Relaxed structures from a DFT study of interstitial C at the (111) twin boundary in MnP-type NiSi

They can include metastable forms and reference structures, such as a clean host or a free molecule. Learned potentials proposed many of the starting structures, and made any amorphous part.

A slab (120 Ni and 120 Si atoms), relaxed in r2SCAN with the first 42 atoms held:
240
Lattice="10.3848 6.2326 0 -7.9396 6.2326 0 0 0 37.08" pbc="T T F"
Si -6.46 6.604 17.323
Si -0.352 6.603 17.323
Si 5.756 6.603 17.323
Ni -4.723 5.061 17.432
Ni 1.385 5.062 17.432
Ni 7.494 5.061 17.432
Si -2.501 4.282 17.643
Si 3.607 4.282 17.643
Si 1.776 10.515 17.643
Ni 2.162 2.571 17.686
Si -0.055 3.265 17.675
Ni 0.33 8.804 17.686
Ni 6.438 8.804 17.686
Si -1.886 9.498 17.675
Si 4.222 9.498 17.675
Si -4.05 7.264 17.844
Si 2.059 7.263 17.844
Si 8.167 7.263 17.844
Ni 0.085 1.333 18.978
Ni -0.811 5.036 18.977
Ni 5.298 5.035 18.977
Ni -1.746 7.565 18.978
Ni 4.362 7.565 18.978
Ni 3.466 11.268 18.977
Si -4.04 7.27 20.108
Si 2.068 7.269 20.108
Si 8.176 7.269 20.108
Ni 2.168 2.575 20.275
Si -0.048 3.268 20.272
Si -2.494 4.283 20.309
Si 3.614 4.283 20.309
Ni 0.337 8.808 20.275
Ni 6.445 8.808 20.275
Si -1.879 9.5 20.272
Si 4.229 9.5 20.272
Si 1.783 10.516 20.309
Ni -4.713 5.064 20.511
Ni 1.395 5.064 20.511
Ni 7.504 5.064 20.511
Si -6.449 6.605 20.629
Si -0.341 6.605 20.629
Si 5.767 6.605 20.629
Ni -0.959 0.999 6.498
Ni -2.79 7.231 6.498
Ni 3.318 7.231 6.498
Ni -1.701 4.899 6.86
Ni 4.408 4.898 6.86
Ni 2.576 11.131 6.86
Si -5.63 5.253 7.184
Si 0.478 5.253 7.184
Si 6.587 5.253 7.184
Si 0.718 1.932 7.529
Si -1.791 2.802 7.473
Si 4.318 2.802 7.473
Si -1.114 8.165 7.529
Si 4.994 8.165 7.529
Si 2.486 9.034 7.473
Ni -3.95 3.648 7.609
Ni 2.158 3.648 7.609
Ni 0.326 9.881 7.609
Ni -5.073 7.369 7.869
Ni 1.035 7.369 7.869
Ni 7.143 7.369 7.869
Si -3.355 5.816 8.052
Si 2.753 5.816 8.052
Si 8.861 5.816 8.052
Ni -7.152 6.216 8.805
Ni -1.044 6.216 8.805
Ni 5.064 6.216 8.805
Ni -0.139 3.712 8.914
Ni 5.969 3.712 8.914
Ni 4.138 9.944 8.914
Si -4.018 4.027 9.793
Si 2.09 4.027 9.793
Si 0.259 10.259 9.793
Ni -2.256 2.536 9.916
Ni 3.852 2.536 9.916
Ni 2.021 8.769 9.916
Si 0.003 1.757 10.109
Si -5.477 6.989 10.11
Si 0.631 6.989 10.11
Si 6.739 6.989 10.11
Si -1.829 7.99 10.109
Si 4.279 7.99 10.109
Ni -3.238 6.22 10.315
Ni 2.87 6.22 10.315
Ni 8.978 6.22 10.315
Si -1.514 4.672 10.481
Si 4.594 4.672 10.481
Si 2.763 10.905 10.481
Ni -5.391 4.995 11.281
Ni 0.717 4.995 11.281
Ni 6.825 4.995 11.281
Ni 1.691 2.501 11.529
Ni -0.14 8.733 11.529
Ni 5.968 8.733 11.529
Si -2.159 2.815 12.206
Si 3.949 2.815 12.206
Si 2.118 9.047 12.206
Ni -0.444 1.292 12.439
Ni -2.275 7.525 12.439
Ni 3.833 7.525 12.439
Si -3.675 5.759 12.604
Si 2.433 5.759 12.604
Si 8.542 5.759 12.604
Si -6.136 6.748 12.669
Si -0.028 6.748 12.669
Si 6.08 6.748 12.669
Ni -1.427 4.984 12.791
Ni 4.681 4.983 12.791
Ni 2.849 11.216 12.791
Si 0.281 3.453 13.023
Si -1.55 9.685 13.023
Si 4.558 9.685 13.023
Ni -3.56 3.758 13.736
Ni 2.548 3.758 13.736
Ni 0.717 9.991 13.736
Ni -4.41 7.507 13.989
Ni 1.698 7.507 13.989
Ni 7.806 7.507 13.989
Si -0.323 1.557 14.73
Si -2.154 7.79 14.73
Si 3.954 7.79 14.73
Ni -6.544 6.264 14.98
Ni -0.436 6.264 14.98
Ni 5.672 6.264 14.98
Si -1.845 4.519 15.085
Si 4.263 4.519 15.084
Si 2.432 10.751 15.085
Si -4.31 5.504 15.171
Si 1.799 5.504 15.171
Si 7.907 5.504 15.171
Ni 0.404 3.722 15.307
Ni -1.427 9.954 15.307
Ni 4.681 9.954 15.307
Si 2.116 2.201 15.479
Si 0.285 8.434 15.48
Si 6.393 8.433 15.48
Ni -1.717 2.547 16.219
Ni -3.548 8.78 16.219
Ni 2.56 8.78 16.219
Ni -2.574 6.267 16.495
Ni 3.535 6.267 16.495
Ni 9.643 6.267 16.495
Ni -2.561 6.27 21.451
Ni 3.547 6.27 21.451
Ni 9.655 6.27 21.451
Ni -1.709 2.552 21.734
Ni -3.54 8.784 21.734
Ni 2.568 8.784 21.734
Si 2.125 2.201 22.477
Si 0.294 8.434 22.477
Si 6.402 8.434 22.477
Ni 0.415 3.722 22.635
Ni -1.416 9.955 22.635
Ni 4.692 9.955 22.635
Si -4.302 5.507 22.773
Si 1.806 5.507 22.773
Si 7.915 5.507 22.773
Si -1.835 4.523 22.871
Si 4.274 4.523 22.871
Si 2.442 10.756 22.871
Ni -6.537 6.267 22.979
Ni -0.429 6.267 22.979
Ni 5.679 6.267 22.979
Si -0.314 1.56 23.218
Si -2.146 7.793 23.218
Si 3.963 7.793 23.218
Ni -4.401 7.507 23.962
Ni 1.708 7.506 23.962
Ni 7.816 7.506 23.962
Ni -3.555 3.763 24.212
Ni 2.554 3.763 24.212
Ni 0.722 9.995 24.212
Si 0.292 3.452 24.924
Si -1.539 9.685 24.924
Si 4.569 9.685 24.924
Ni -1.421 4.99 25.172
Ni 4.687 4.99 25.172
Ni 2.855 11.223 25.172
Si -3.666 5.76 25.343
Si 2.442 5.76 25.342
Si 8.55 5.76 25.343
Si -6.118 6.745 25.294
Si -0.009 6.745 25.294
Si 6.099 6.745 25.294
Ni -0.427 1.292 25.509
Ni -2.259 7.525 25.508
Ni 3.849 7.525 25.509
Si -2.15 2.817 25.724
Si 3.958 2.817 25.724
Si 2.127 9.05 25.724
Ni 1.702 2.5 26.436
Ni -0.13 8.733 26.436
Ni 5.979 8.733 26.436
Ni -5.374 4.98 26.664
Ni 0.735 4.98 26.664
Ni 6.843 4.98 26.664
Si -1.511 4.684 27.481
Si 4.597 4.684 27.481
Si 2.766 10.916 27.481
Ni -3.222 6.216 27.62
Ni 2.887 6.216 27.62
Ni 8.995 6.216 27.62
Si 0.025 1.732 27.833
Si -1.807 7.965 27.832
Si 4.301 7.965 27.832
Si -5.482 6.954 27.87
Si 0.626 6.954 27.87
Si 6.734 6.955 27.869
Ni -2.251 2.503 27.987
Ni 3.857 2.503 27.987
Ni 2.026 8.735 27.988
Si -3.963 4.058 28.175
Si 2.146 4.058 28.175
Si 0.314 10.29 28.174
Ni -0.115 3.719 28.952
Ni 5.991 3.719 28.954
Ni 4.16 9.952 28.954
Ni -7.196 6.206 29.252
Ni -1.088 6.206 29.251
Ni 5.02 6.206 29.252
Si -3.234 5.893 30.007
Si 2.874 5.893 30.007
Si 8.982 5.89 30.006
Ni -5.096 7.363 30.097
Ni 1.012 7.362 30.097
Ni 7.121 7.363 30.096
Si -1.775 2.764 30.348
Si 4.333 2.763 30.349
Ni -3.917 3.621 30.34
Ni 2.191 3.621 30.34
Si 2.501 8.997 30.348
Ni 0.358 9.853 30.34
Si 0.609 1.978 30.394
Si -1.224 8.209 30.393
Si 4.885 8.21 30.393
Si -5.517 5.215 30.601
Si 0.59 5.213 30.6
Si 6.698 5.215 30.6

A slab (1 C, 120 Ni and 120 Si atoms), relaxed in r2SCAN with the first 42 atoms held:
241
Lattice="10.3848 6.2326 0 -7.9396 6.2326 0 0 0 37.08" pbc="T T F"
Si -6.46 6.604 17.323
Si -0.352 6.603 17.323
Si 5.756 6.603 17.323
Ni -4.723 5.061 17.432
Ni 1.385 5.062 17.432
Ni 7.494 5.061 17.432
Si -2.501 4.282 17.643
Si 3.607 4.282 17.643
Si 1.776 10.515 17.643
Ni 2.162 2.571 17.686
Si -0.055 3.265 17.675
Ni 0.33 8.804 17.686
Ni 6.438 8.804 17.686
Si -1.886 9.498 17.675
Si 4.222 9.498 17.675
Si -4.05 7.264 17.844
Si 2.059 7.263 17.844
Si 8.167 7.263 17.844
Ni 0.085 1.333 18.978
Ni -0.811 5.036 18.977
Ni 5.298 5.035 18.977
Ni -1.746 7.565 18.978
Ni 4.362 7.565 18.978
Ni 3.466 11.268 18.977
Si -4.04 7.27 20.108
Si 2.068 7.269 20.108
Si 8.176 7.269 20.108
Ni 2.168 2.575 20.275
Si -0.048 3.268 20.272
Si -2.494 4.283 20.309
Si 3.614 4.283 20.309
Ni 0.337 8.808 20.275
Ni 6.445 8.808 20.275
Si -1.879 9.5 20.272
Si 4.229 9.5 20.272
Si 1.783 10.516 20.309
Ni -4.713 5.064 20.511
Ni 1.395 5.064 20.511
Ni 7.504 5.064 20.511
Si -6.449 6.605 20.629
Si -0.341 6.605 20.629
Si 5.767 6.605 20.629
Ni -2.775 7.216 6.468
Ni 3.344 7.181 6.48
Ni -0.78 0.907 6.603
C -6.886 6.537 6.739
Ni -1.698 4.921 6.855
Ni 4.393 4.885 6.867
Ni 2.53 11.108 6.947
Si -5.596 5.184 7.111
Si 6.567 5.212 7.13
Si 0.488 5.24 7.181
Si -1.755 2.8 7.402
Si 4.323 2.776 7.438
Si 2.476 8.976 7.42
Ni -3.93 3.646 7.545
Si -1.118 8.136 7.535
Si 5.012 8.158 7.491
Si 0.729 2.076 7.606
Ni 0.323 9.85 7.613
Ni 2.21 3.687 7.651
Ni -5.146 7.361 7.76
Ni 7.184 7.357 7.795
Ni 1.026 7.352 7.879
Si -3.363 5.831 8.042
Si 2.767 5.843 8.088
Si 8.776 5.77 8.095
Ni -1.045 6.213 8.824
Ni 5.099 6.221 8.775
Ni 4.117 9.958 8.846
Ni 5.973 3.695 8.901
Ni -7.153 6.24 8.857
Ni -0.14 3.747 8.953
Si -4.024 4.018 9.757
Si 2.109 4.069 9.829
Si 0.253 10.23 9.81
Ni -2.254 2.54 9.912
Ni 3.839 2.529 9.866
Ni 2.027 8.754 9.924
Si -0.014 1.764 10.142
Si -5.48 7.013 10.119
Si 0.63 6.983 10.123
Si 6.749 6.995 10.088
Si -1.838 7.984 10.116
Si 4.295 8.011 10.073
Ni -3.25 6.217 10.306
Ni 2.891 6.24 10.342
Ni 8.963 6.208 10.339
Si -1.529 4.679 10.505
Si 4.609 4.678 10.456
Si 2.757 10.893 10.474
Ni -5.396 5.003 11.246
Ni 0.71 4.996 11.3
Ni 6.823 4.997 11.283
Ni 1.689 2.514 11.538
Ni -0.146 8.727 11.542
Ni 5.97 8.74 11.511
Si -2.166 2.811 12.211
Si 3.945 2.809 12.186
Si 2.117 9.053 12.21
Ni -2.281 7.521 12.439
Ni 3.834 7.537 12.43
Ni -0.448 1.294 12.45
Si -3.681 5.751 12.591
Si 2.434 5.766 12.616
Si 8.537 5.757 12.615
Si -0.033 6.745 12.68
Si -6.14 6.751 12.665
Si 6.078 6.758 12.662
Ni -1.43 4.98 12.804
Ni 4.679 4.985 12.766
Ni 2.849 11.219 12.783
Si 0.278 3.453 13.039
Si -1.56 9.686 13.024
Si 4.565 9.695 13.008
Ni -3.563 3.757 13.738
Ni 2.554 3.76 13.735
Ni 0.712 9.989 13.738
Ni -4.412 7.505 13.982
Ni 1.697 7.511 13.991
Ni 7.807 7.505 13.996
Si -0.323 1.558 14.739
Si -2.156 7.788 14.73
Si 3.953 7.793 14.724
Ni -6.544 6.265 14.977
Ni -0.437 6.262 14.984
Ni 5.67 6.269 14.974
Si -1.847 4.516 15.091
Si 4.266 4.522 15.077
Si 2.43 10.751 15.081
Si -4.31 5.505 15.169
Si 1.801 5.504 15.173
Si 7.904 5.501 15.173
Ni 0.406 3.722 15.316
Ni -1.431 9.954 15.306
Ni 4.679 9.956 15.301
Si 2.118 2.2 15.477
Si 0.282 8.433 15.482
Si 6.39 8.435 15.48
Ni -1.718 2.547 16.224
Ni -3.551 8.782 16.215
Ni 2.561 8.781 16.218
Ni -2.575 6.267 16.495
Ni 3.537 6.267 16.496
Ni 9.642 6.265 16.495
Ni -2.56 6.27 21.451
Ni 3.548 6.27 21.45
Ni 9.656 6.27 21.451
Ni -1.707 2.551 21.734
Ni -3.539 8.784 21.734
Ni 2.57 8.784 21.734
Si 2.127 2.2 22.477
Si 0.296 8.433 22.477
Si 6.404 8.433 22.477
Ni 0.418 3.721 22.634
Ni -1.414 9.954 22.634
Ni 4.695 9.954 22.634
Si -4.299 5.506 22.773
Si 1.808 5.506 22.773
Si 7.917 5.506 22.773
Si -1.832 4.523 22.87
Si 4.276 4.523 22.87
Si 2.445 10.756 22.87
Ni -6.535 6.267 22.979
Ni -0.427 6.267 22.979
Ni 5.682 6.267 22.979
Si -0.311 1.56 23.217
Si -2.143 7.793 23.217
Si 3.966 7.793 23.217
Ni -4.397 7.506 23.961
Ni 1.711 7.505 23.961
Ni 7.819 7.505 23.961
Ni -3.551 3.762 24.211
Ni 2.558 3.761 24.211
Ni 0.726 9.994 24.211
Si 0.297 3.451 24.923
Si -1.534 9.684 24.923
Si 4.573 9.684 24.923
Ni -1.417 4.989 25.172
Ni 4.691 4.989 25.171
Ni 2.86 11.222 25.172
Si -3.661 5.759 25.341
Si 2.447 5.759 25.341
Si 8.555 5.759 25.341
Si -6.113 6.743 25.293
Si -0.005 6.743 25.293
Si 6.103 6.743 25.293
Ni -0.423 1.291 25.507
Ni -2.254 7.523 25.507
Ni 3.854 7.523 25.507
Si -2.145 2.816 25.723
Si 3.963 2.816 25.723
Si 2.131 9.049 25.723
Ni 1.707 2.498 26.434
Ni -0.124 8.731 26.434
Ni 5.984 8.731 26.434
Ni -5.367 4.978 26.663
Ni 0.741 4.978 26.663
Ni 6.849 4.978 26.663
Si -1.504 4.681 27.48
Si 4.604 4.681 27.48
Si 2.773 10.914 27.48
Ni -3.214 6.213 27.618
Ni 2.894 6.213 27.619
Ni 9.002 6.213 27.619
Si 0.031 1.73 27.831
Si -1.8 7.963 27.831
Si 4.308 7.963 27.831
Si -5.476 6.953 27.868
Si 0.632 6.952 27.868
Si 6.74 6.953 27.868
Ni -2.243 2.5 27.986
Ni 3.865 2.5 27.986
Ni 2.033 8.733 27.986
Si -3.956 4.055 28.173
Si 2.152 4.055 28.173
Si 0.321 10.288 28.173
Ni -0.108 3.716 28.952
Ni 6 3.716 28.952
Ni 4.168 9.949 28.952
Ni -1.08 6.204 29.25
Ni 5.029 6.204 29.25
Ni -7.188 6.204 29.25
Si -3.225 5.888 30.005
Si 2.883 5.889 30.006
Si 8.991 5.888 30.006
Ni -5.086 7.359 30.095
Ni 1.022 7.359 30.094
Ni 7.13 7.359 30.094
Si -1.767 2.76 30.347
Si 4.341 2.761 30.347
Ni -3.909 3.617 30.338
Ni 2.2 3.617 30.338
Si 2.51 8.993 30.347
Ni 0.368 9.85 30.338
Si 0.617 1.975 30.392
Si -1.215 8.208 30.392
Si 4.893 8.207 30.392
Si -5.509 5.211 30.598
Si 0.599 5.211 30.598
Si 6.707 5.211 30.598

A slab (1 C, 120 Ni and 120 Si atoms), relaxed in r2SCAN with the first 42 atoms held:
241
Lattice="10.3848 6.2326 0 -7.9396 6.2326 0 0 0 37.08" pbc="T T F"
Si -6.46 6.604 17.323
Si -0.352 6.603 17.323
Si 5.756 6.603 17.323
Ni -4.723 5.061 17.432
Ni 1.385 5.062 17.432
Ni 7.494 5.061 17.432
Si -2.501 4.282 17.643
Si 3.607 4.282 17.643
Si 1.776 10.515 17.643
Ni 2.162 2.571 17.686
Si -0.055 3.265 17.675
Ni 0.33 8.804 17.686
Ni 6.438 8.804 17.686
Si -1.886 9.498 17.675
Si 4.222 9.498 17.675
Si -4.05 7.264 17.844
Si 2.059 7.263 17.844
Si 8.167 7.263 17.844
Ni 0.085 1.333 18.978
Ni -0.811 5.036 18.977
Ni 5.298 5.035 18.977
Ni -1.746 7.565 18.978
Ni 4.362 7.565 18.978
Ni 3.466 11.268 18.977
Si -4.04 7.27 20.108
Si 2.068 7.269 20.108
Si 8.176 7.269 20.108
Ni 2.168 2.575 20.275
Si -0.048 3.268 20.272
Si -2.494 4.283 20.309
Si 3.614 4.283 20.309
Ni 0.337 8.808 20.275
Ni 6.445 8.808 20.275
Si -1.879 9.5 20.272
Si 4.229 9.5 20.272
Si 1.783 10.516 20.309
Ni -4.713 5.064 20.511
Ni 1.395 5.064 20.511
Ni 7.504 5.064 20.511
Si -6.449 6.605 20.629
Si -0.341 6.605 20.629
Si 5.767 6.605 20.629
Ni -0.961 0.999 6.498
Ni -2.792 7.231 6.497
Ni 3.316 7.232 6.497
Ni -1.702 4.898 6.86
Ni 4.406 4.898 6.86
Ni 2.575 11.131 6.86
Si -5.631 5.253 7.185
Si 0.477 5.253 7.185
Si 6.585 5.253 7.184
Si 0.716 1.932 7.528
Si -1.793 2.801 7.473
Si 4.316 2.801 7.473
Si -1.116 8.164 7.529
Si 4.992 8.165 7.529
Si 2.484 9.034 7.473
Ni -3.952 3.648 7.609
Ni 2.156 3.648 7.609
Ni 0.324 9.881 7.609
Ni -5.075 7.369 7.868
Ni 1.033 7.369 7.869
Ni 7.141 7.369 7.868
Si -3.357 5.816 8.052
Si 2.752 5.816 8.052
Si 8.86 5.816 8.052
Ni -7.153 6.216 8.806
Ni -1.045 6.216 8.806
Ni 5.063 6.216 8.806
Ni -0.141 3.712 8.914
Ni 5.967 3.711 8.914
Ni 4.136 9.944 8.914
Si -4.019 4.026 9.793
Si 2.089 4.026 9.793
Si 0.257 10.259 9.793
Ni -2.257 2.536 9.916
Ni 3.851 2.535 9.916
Ni 2.019 8.768 9.916
Si 0.001 1.757 10.109
Si -5.479 6.989 10.11
Si 0.63 6.989 10.11
Si 6.738 6.989 10.11
Si -1.83 7.99 10.109
Si 4.278 7.989 10.109
Ni -3.239 6.219 10.315
Ni 2.869 6.219 10.314
Ni 8.977 6.219 10.315
Si -1.516 4.672 10.481
Si 4.593 4.672 10.481
Si 2.761 10.905 10.481
Ni -5.392 4.995 11.281
Ni 0.715 4.995 11.281
Ni 6.824 4.995 11.281
Ni 1.69 2.5 11.529
Ni -0.141 8.733 11.529
Ni 5.967 8.733 11.529
Si -2.16 2.814 12.206
Si 3.948 2.814 12.206
Si 2.116 9.047 12.207
Ni -0.445 1.292 12.439
Ni -2.276 7.525 12.439
Ni 3.832 7.524 12.439
Si -3.676 5.758 12.604
Si 2.433 5.758 12.603
Si 8.541 5.758 12.604
Si -6.137 6.747 12.669
Si -0.029 6.747 12.669
Si 6.079 6.747 12.669
Ni -1.428 4.983 12.791
Ni 4.68 4.983 12.79
Ni 2.848 11.216 12.79
Si 0.28 3.452 13.023
Si -1.551 9.685 13.023
Si 4.557 9.685 13.023
Ni -3.561 3.758 13.736
Ni 2.548 3.758 13.736
Ni 0.716 9.991 13.736
Ni -4.41 7.507 13.989
Ni 1.698 7.507 13.989
Ni 7.806 7.507 13.989
Si -0.323 1.557 14.73
Si -2.154 7.79 14.73
Si 3.954 7.79 14.73
Ni -6.544 6.264 14.98
Ni -0.436 6.264 14.98
Ni 5.672 6.264 14.98
Si -1.845 4.518 15.085
Si 4.263 4.518 15.084
Si 2.432 10.751 15.084
Si -4.31 5.503 15.171
Si 1.798 5.503 15.171
Si 7.906 5.504 15.171
Ni 0.403 3.721 15.306
Ni -1.428 9.954 15.307
Ni 4.68 9.954 15.307
Si 2.116 2.201 15.479
Si 0.284 8.433 15.48
Si 6.392 8.433 15.48
Ni -1.718 2.547 16.219
Ni -3.549 8.78 16.219
Ni 2.559 8.78 16.219
Ni -2.574 6.267 16.495
Ni 3.534 6.266 16.494
Ni 9.643 6.267 16.495
Ni 3.55 6.27 21.446
Ni -2.56 6.268 21.453
Ni 9.655 6.269 21.453
Ni -1.708 2.553 21.736
Ni -3.538 8.784 21.735
Ni 2.571 8.781 21.731
Si 2.123 2.199 22.471
Si 0.3 8.438 22.48
Si 6.408 8.43 22.479
Ni 0.414 3.722 22.636
Ni 4.697 9.949 22.631
Ni -1.41 9.956 22.637
Si -4.299 5.499 22.77
Si 1.807 5.509 22.77
Si 7.92 5.507 22.779
Si -1.829 4.523 22.882
Si 4.277 4.526 22.865
Si 2.443 10.75 22.869
Ni -6.536 6.262 22.971
Ni -0.427 6.269 22.98
Ni 5.684 6.266 22.979
Si -0.311 1.559 23.218
Si -2.141 7.795 23.216
Si 3.964 7.787 23.216
Ni -4.399 7.504 23.951
Ni 1.709 7.508 23.965
Ni 7.824 7.505 23.965
Ni -3.547 3.756 24.218
Ni 2.554 3.763 24.199
Ni 0.725 10 24.222
Si 0.29 3.45 24.925
Si -1.528 9.686 24.929
Si 4.571 9.671 24.916
Ni -1.421 4.986 25.2
Ni 4.701 4.997 25.163
Ni 2.859 11.213 25.167
Si -3.66 5.76 25.326
Si 2.452 5.76 25.333
Si -6.122 6.734 25.27
Si -0.006 6.742 25.294
Si 6.11 6.746 25.294
Si 8.568 5.766 25.371
Ni -0.417 1.29 25.509
Ni -2.252 7.524 25.509
Ni 3.854 7.522 25.51
Si -2.144 2.806 25.741
Si 3.974 2.828 25.69
Si 2.134 9.05 25.73
Ni 1.713 2.486 26.418
Ni -0.116 8.726 26.436
Ni 5.983 8.725 26.437
Ni -5.362 4.962 26.64
Ni 0.745 4.974 26.652
Ni 6.858 4.985 26.672
Si -1.459 4.648 27.525
Si 4.615 4.694 27.469
Si 2.757 10.933 27.484
Ni -3.186 6.184 27.594
Ni 2.89 6.221 27.613
Ni 8.986 6.229 27.69
Si -5.438 6.937 27.781
Si -1.791 7.955 27.83
Si 4.3 7.979 27.844
Si 0.047 1.753 27.862
Ni 3.891 2.494 27.937
Si 0.626 6.94 27.89
Si 6.727 6.962 27.881
Ni -2.238 2.501 28.009
Ni 2.025 8.733 27.997
Si 2.182 4.066 28.114
Si -3.972 4.04 28.172
Si 0.314 10.28 28.183
Ni 5.982 3.715 28.958
Ni 4.133 9.974 28.972
Ni -0.119 3.656 29.069
Ni -7.172 6.251 29.198
Ni -1.11 6.198 29.261
Ni 4.998 6.205 29.266
C 0.907 1.963 29.942
Si 2.842 5.812 29.992
Si -3.292 5.903 29.971
Ni -5.157 7.386 29.992
Si 8.997 5.814 30.094
Ni 0.994 7.334 30.121
Ni 7.145 7.403 30.085
Ni 2.1 3.526 30.24
Si 4.29 2.766 30.32
Ni -4.044 3.662 30.346
Si -1.928 3.025 30.36
Si -1.253 8.194 30.399
Si 4.843 8.206 30.406
Si 2.459 9.008 30.359
Ni 0.32 9.84 30.355
Si 6.67 5.237 30.581
Si -5.591 5.266 30.643
Si 0.564 5.194 30.671
Si -0.243 1.413 31.312
